Relaxed structures: Fm-3m Ba2MgWO6(111) on R-3m Al4C3(0001)

2 cells of Ba2MgWO6(111) on 6 of Al4C3(0001), with [1-10] along [10-10]; the film is strained by +1.0% and +1.0% in the plane and −0.4% along its normal. The learned potential PET-MAD placed the film on the substrate, for up to three pairs of terminations. DFT then relaxed up to 6 Å on each side of the interface, with the rest of the substrate held and the rest of the film rigid, and the same atoms of each slab alone.

The interface (72 Al, 16 Ba, 54 C, 8 Mg, 48 O and 8 W atoms), relaxed in r2SCAN+rVV10:
206
Lattice="0 5.7685 0 -9.9913 0 0 0 0 56" pbc="T T F"
Al -6.662 1.918 6.925
Al -3.332 1.918 6.925
Al -0.002 1.918 6.925
Al -8.328 4.802 6.925
Al -4.997 4.802 6.925
Al -1.667 4.802 6.925
C -8.328 2.879 7.162
C -4.997 2.879 7.162
C -1.667 2.879 7.162
C -6.663 5.763 7.162
C -3.332 5.763 7.162
C -0.002 5.763 7.162
Al -8.324 2.881 9.103
Al -4.994 2.881 9.103
Al -1.663 2.881 9.103
Al -9.989 5.765 9.103
Al -6.659 5.765 9.103
Al -3.328 5.765 9.103
C -6.661 1.919 10.11
C -3.33 1.919 10.11
C 0 1.919 10.11
C -8.326 4.804 10.11
C -4.996 4.804 10.11
C -1.665 4.804 10.11
Al -8.325 0.957 11.091
Al -4.994 0.957 11.091
Al -1.664 0.957 11.091
Al -9.99 3.841 11.091
Al -6.66 3.841 11.091
Al -3.329 3.841 11.091
C -8.326 0.961 13.001
C -4.996 0.961 13.001
C -1.665 0.961 13.001
C -6.661 3.846 13.001
C -3.33 3.846 13.001
C 0 3.846 13.001
Al -6.661 1.923 13.338
Al -3.33 1.923 13.338
Al 0 1.923 13.338
Al -8.326 4.807 13.338
Al -4.996 4.807 13.338
Al -1.665 4.807 13.338
Al -8.326 0.961 15.156
Al -4.996 0.961 15.156
Al -1.665 0.961 15.156
Al -6.661 3.846 15.156
Al -3.33 3.846 15.156
Al 0 3.846 15.156
C -6.661 1.923 15.494
C -3.33 1.923 15.494
C 0 1.923 15.494
C -8.326 4.807 15.494
C -4.996 4.807 15.494
C -1.665 4.807 15.494
Al -6.661 1.923 17.406
Al -3.33 1.923 17.406
Al 0 1.923 17.406
Al -8.326 4.807 17.406
Al -4.996 4.807 17.406
Al -1.665 4.807 17.406
C -8.326 0.961 18.397
C -4.996 0.961 18.397
C -1.665 0.961 18.397
C -6.661 3.846 18.397
C -3.33 3.846 18.397
C 0 3.846 18.397
Al -6.661 0 19.388
Al -3.33 0 19.388
Al 0 0 19.388
Al -8.326 2.884 19.388
Al -4.996 2.884 19.388
Al -1.665 2.884 19.388
C -6.661 0 21.3
C -3.33 0 21.3
C 0 0 21.3
C -8.326 2.884 21.3
C -4.996 2.884 21.3
C -1.665 2.884 21.3
Al -8.326 0.961 21.637
Al -4.996 0.961 21.637
Al -1.665 0.961 21.637
Al -6.661 3.846 21.637
Al -3.33 3.846 21.637
Al 0 3.846 21.637
Al -6.661 0 23.456
Al -3.33 0 23.456
Al 0 0 23.456
Al -8.326 2.884 23.456
Al -4.996 2.884 23.456
Al -1.665 2.884 23.456
C -8.326 0.961 23.793
C -4.996 0.961 23.793
C -1.665 0.961 23.793
C -6.661 3.846 23.793
C -3.33 3.846 23.793
C 0 3.846 23.793
Al -8.31 0.94 25.707
Al -5.016 0.943 25.713
Al -1.67 1.016 25.711
Al -6.657 3.79 25.692
Al -9.965 3.867 25.712
Al -3.351 3.861 25.7
C -9.978 0.019 26.717
C -3.347 0.024 26.7
C -8.313 2.872 26.684
C -5.016 2.857 26.673
C -1.663 2.918 26.73
C -6.649 5.737 26.669
Al -1.688 4.871 27.604
Al -9.906 1.959 27.699
Al -3.414 1.979 27.697
Al -5.075 4.706 27.692
Al -8.181 4.757 27.705
Al -6.71 1.867 27.797
Al -1.652 2.967 29.601
C -4.959 4.651 29.591
C -8.227 4.839 29.607
C -1.676 4.898 29.554
Al -9.896 5.722 29.555
Al -3.435 5.76 29.608
C -6.785 1.845 29.707
C -3.326 1.936 29.654
C -0.021 1.909 29.66
Al -6.493 5.694 30.134
Al -5.143 2.741 30.175
Al -8.365 3.006 30.184
Mg -1.64 0.91 31.338
O -5.341 2.445 32.107
O -8.592 3.427 32.119
O -5.997 5.644 32.081
O -3.332 0.682 32.362
Ba -8.395 0.817 32.407
Ba -3.246 3.859 32.398
O -0.686 5.221 32.402
O -1.033 2.424 32.453
W -4.974 0.963 33.276
W -0.013 3.73 33.387
O -6.568 1.053 34.404
Ba -6.632 3.797 34.443
O -4.344 5.274 34.446
O -4.159 2.267 34.482
O -9.24 2.362 34.528
O -9.056 5.041 34.486
Ba -1.686 0.891 34.628
O -1.56 3.857 34.574
Mg -8.296 0.905 35.721
Mg -3.345 3.783 35.715
Ba -4.99 0.902 36.871
O -0.087 0.897 36.911
O -2.448 2.276 36.913
O -7.439 2.415 36.916
Ba -9.986 3.787 36.871
O -5.082 3.781 36.911
O -7.444 5.16 36.913
O -2.444 5.299 36.916
W -1.659 0.902 38.028
W -6.655 3.786 38.028
O -3.23 0.907 39.145
O -0.88 2.275 39.143
O -5.864 2.413 39.141
O -8.226 3.791 39.145
O -5.876 5.159 39.143
O -0.869 5.297 39.141
Ba -8.322 0.903 39.186
Ba -3.326 3.787 39.186
Mg -4.99 0.902 40.351
Mg -9.985 3.787 40.351
Ba -1.66 0.902 41.517
Ba -6.655 3.787 41.517
O -6.748 0.897 41.557
O -9.109 2.276 41.559
O -4.109 2.415 41.562
O -1.752 3.781 41.557
O -4.114 5.16 41.559
O -9.105 5.299 41.562
W -8.32 0.902 42.674
W -3.325 3.786 42.674
O -9.891 0.907 43.791
Ba -4.991 0.903 43.832
O -7.541 2.275 43.789
O -2.534 2.413 43.787
Ba -9.987 3.787 43.832
O -4.895 3.791 43.791
O -2.546 5.159 43.789
O -7.529 5.297 43.787
Mg -1.662 0.903 45.015
Mg -6.661 3.787 45.001
Ba -3.303 3.788 46.044
Ba -8.331 0.904 46.219
O -0.836 2.414 46.204
O -8.394 3.788 46.192
O -0.838 5.155 46.2
O -3.386 0.903 46.282
O -5.752 2.292 46.26
O -5.75 5.276 46.269
W -9.954 3.788 47.349
W -5.031 0.904 47.396
Ba -1.492 0.904 48.345
O -9.22 2.434 48.35
O -6.547 0.906 48.404
O -9.225 5.143 48.351
Ba -6.815 3.788 48.453
O -1.579 3.783 48.491
O -4.21 2.26 48.55
O -4.205 5.322 48.553
Mg -3.327 3.79 49.098

The strained slab of Fm-3m Ba2MgWO6(111) alone (16 Ba, 8 Mg, 48 O and 8 W atoms), relaxed in r2SCAN+rVV10:
80
Lattice="0 5.7685 0 -9.9913 0 0 0 0 30.72" pbc="T T F"
Mg -1.657 0.897 6.59
O -3.397 0.889 7.224
O -0.788 2.425 7.17
O -0.769 5.147 7.166
Ba -8.178 0.901 7.273
O -8.43 3.768 7.308
O -5.746 2.253 7.356
Ba -3.473 3.781 7.382
O -5.757 5.311 7.36
W -9.944 3.783 8.316
W -5.025 0.897 8.356
O -1.596 3.787 9.433
O -9.219 5.174 9.448
O -6.585 0.902 9.52
O -4.146 2.268 9.513
O -9.227 2.388 9.452
Ba -6.644 3.782 9.501
O -4.15 5.295 9.516
Ba -1.683 0.899 9.655
Mg -8.314 0.898 10.715
Mg -3.324 3.782 10.701
Ba -4.988 0.899 11.881
O -0.085 0.894 11.921
O -2.446 2.272 11.924
O -7.437 2.412 11.926
Ba -9.984 3.784 11.881
O -5.08 3.778 11.921
O -7.442 5.157 11.924
O -2.442 5.296 11.926
W -1.657 0.899 13.038
W -6.653 3.783 13.038
Ba -8.319 0.9 14.196
O -3.228 0.904 14.155
O -0.878 2.272 14.153
O -5.862 2.409 14.151
O -8.224 3.788 14.155
Ba -3.324 3.784 14.196
O -5.874 5.156 14.153
O -0.866 5.294 14.151
Mg -4.987 0.899 15.361
Mg -9.983 3.784 15.361
Ba -1.657 0.899 16.527
Ba -6.653 3.784 16.527
O -6.745 0.894 16.567
O -9.107 2.272 16.57
O -4.107 2.412 16.572
O -1.75 3.778 16.567
O -4.111 5.157 16.57
O -9.102 5.296 16.572
W -8.318 0.899 17.684
W -3.322 3.783 17.684
O -9.889 0.904 18.801
Ba -4.989 0.9 18.842
O -7.539 2.272 18.799
O -2.532 2.409 18.797
Ba -9.985 3.784 18.842
O -4.893 3.788 18.801
O -2.543 5.156 18.799
O -7.527 5.294 18.797
Mg -1.66 0.9 20.026
Mg -6.659 3.784 20.011
Ba -3.301 3.785 21.054
Ba -8.328 0.901 21.23
O -0.833 2.411 21.214
O -8.392 3.784 21.202
O -0.836 5.152 21.21
O -3.384 0.9 21.293
O -5.75 2.289 21.27
O -5.748 5.273 21.279
W -5.029 0.901 22.407
W -9.952 3.785 22.359
O -6.545 0.903 23.414
Ba -1.49 0.901 23.356
O -9.218 2.431 23.36
O -9.223 5.139 23.362
Ba -6.812 3.784 23.463
O -1.576 3.78 23.501
O -4.208 2.257 23.561
O -4.203 5.319 23.563
Mg -3.325 3.787 24.108
